Relaxed crystal structures

TiCrB4 (P6/mmm), no spin, relaxed in r2SCAN:
{"group": "P6/mmm", "cell": {"a": 3.001, "c": 6.104}, "sites": [["Ti", "1a", 0, 0, 0], ["Cr", "1b", 0, 0, 0.5], ["B", "4h", "1/3", "2/3", 0.2599]]}

V2CrB6 (P6/mmm), relaxed in r2SCAN:
{"group": "P6/mmm", "cell": {"a": 2.985, "c": 9.126}, "sites": [["Cr", "1a", 0, 0, 0], ["V", "2e", 0, 0, 0.3372], ["B", "4h", "1/3", "2/3", 0.1678], ["B", "2d", "1/3", "2/3", 0.5]]}

V2CrB5 (Cmcm), relaxed in r2SCAN:
{"group": "Cmcm", "cell": {"a": 3.005, "b": 28.458, "c": 2.969}, "sites": [["V", "4c", 0, 0.0451, 0.25], ["V", "4c", 0, 0.8636, 0.25], ["Cr", "4c", 0, 0.2207, 0.25], ["B", "4c", 0, 0.4848, 0.25], ["B", "4c", 0, 0.6063, 0.25], ["B", "4c", 0, 0.6669, 0.25], ["B", "4c", 0, 0.4241, 0.25], ["B", "4c", 0, 0.2996, 0.25]]}

V5Cr2B12 (Immm), relaxed in r2SCAN:
{"group": "Immm", "cell": {"a": 3.007, "b": 33.637, "c": 2.971}, "sites": [["V", "2a", 0, 0, 0], ["V", "4h", 0, 0.0768, 0.5], ["V", "4g", 0, 0.1538, 0], ["Cr", "4h", 0, 0.2252, 0.5], ["B", "4g", 0, 0.4744, 0], ["B", "4h", 0, 0.4487, 0.5], ["B", "4h", 0, 0.3973, 0.5], ["B", "4g", 0, 0.3716, 0], ["B", "4g", 0, 0.3203, 0], ["B", "4h", 0, 0.2921, 0.5]]}

TiCrB4 (Pbam), relaxed in r2SCAN:
{"group": "Pbam", "cell": {"a": 5.739, "b": 11.047, "c": 3.181}, "sites": [["Ti", "4g", 0.1269, 0.1487, 0], ["Cr", "4g", 0.1335, 0.4133, 0], ["B", "4h", 0.2964, 0.3125, 0.5], ["B", "4h", 0.3697, 0.4686, 0.5], ["B", "4h", 0.3819, 0.0504, 0.5], ["B", "4h", 0.4827, 0.1969, 0.5]]}

V3CrB6 (Amm2), relaxed in r2SCAN:
{"group": "Amm2", "cell": {"a": 2.96, "b": 2.994, "c": 18.231}, "sites": [["V", "2a", 0, 0, 0], ["V", "2a", 0, 0, 0.2774], ["V", "2b", 0.5, 0, 0.1343], ["Cr", "2b", 0.5, 0, 0.4103], ["B", "2a", 0, 0, 0.5875], ["B", "2a", 0, 0, 0.6824], ["B", "2a", 0, 0, 0.876], ["B", "2b", 0.5, 0, 0.5353], ["B", "2b", 0.5, 0, 0.7297], ["B", "2b", 0.5, 0, 0.8246]]}

V7Cr3B16 (Pmm2), relaxed in r2SCAN:
{"group": "Pmm2", "cell": {"a": 3.001, "b": 2.965, "c": 23.347}, "sites": [["V", "1a", 0, 0, 0], ["V", "1b", 0, 0.5, 0.1054], ["V", "1a", 0, 0, 0.2161], ["V", "1b", 0, 0.5, 0.3269], ["Cr", "1a", 0, 0, 0.4299], ["Cr", "1d", 0.5, 0.5, 0.5015], ["V", "1c", 0.5, 0, 0.6045], ["V", "1d", 0.5, 0.5, 0.7151], ["V", "1c", 0.5, 0, 0.8261], ["Cr", "1d", 0.5, 0.5, 0.9302], ["B", "1d", 0.5, 0.5, 0.0277], ["B", "1c", 0.5, 0, 0.0683], ["B", "1c", 0.5, 0, 0.1421], ["B", "1d", 0.5, 0.5, 0.1792], ["B", "1d", 0.5, 0.5, 0.2532], ["B", "1c", 0.5, 0, 0.2904], ["B", "1c", 0.5, 0, 0.3643], ["B", "1d", 0.5, 0.5, 0.4051], ["B", "1a", 0, 0, 0.5263], ["B", "1b", 0, 0.5, 0.5671], ["B", "1b", 0, 0.5, 0.6411], ["B", "1a", 0, 0, 0.6782], ["B", "1a", 0, 0, 0.7523], ["B", "1b", 0, 0.5, 0.7893], ["B", "1b", 0, 0.5, 0.8632], ["B", "1a", 0, 0, 0.9033]]}
